Relaxed structures: Au5Sn with Zn on 2 of 20 Au sites and Al on 1 of 4 Sn sites

The cell and atoms relaxed within their starting symmetry. The learned potential PET-MAD chose the sites of any additives.

The crystal (AlAu18Sn3Zn2), relaxed in r2SCAN:
24
Lattice="7.7695 0.4054 0.5458 1.1486 7.2887 0.3283 4.2136 3.4567 8.3048" pbc="T T T"
Zn 3.109 5.057 0.559
Sn 8.238 3.786 1.079
Au 5.464 4.11 1.495
Au 3.083 2.408 1.632
Au 9.181 7.606 2.205
Au 4.068 6.616 2.459
Au 6.746 6.143 3.021
Au 5.631 1.641 3.063
Au 9.538 5.085 3.387
Au 8.489 2.367 3.785
Sn 5.115 4.094 4.308
Zn 4.328 8.49 4.385
Al 8.548 7.246 4.723
Au 3.259 6.182 5.155
Au 7.637 4.724 5.443
Au 10.359 3.839 5.793
Au 5.958 7.082 5.884
Au 7.816 9.338 6.278
Au 8.521 6.723 7.31
Au 10.476 8.822 7.314
Au 5.626 4.586 7.363
Au 5.241 9.3 7.519
Sn 8.269 3.797 8.168
Au 10.645 5.173 8.368
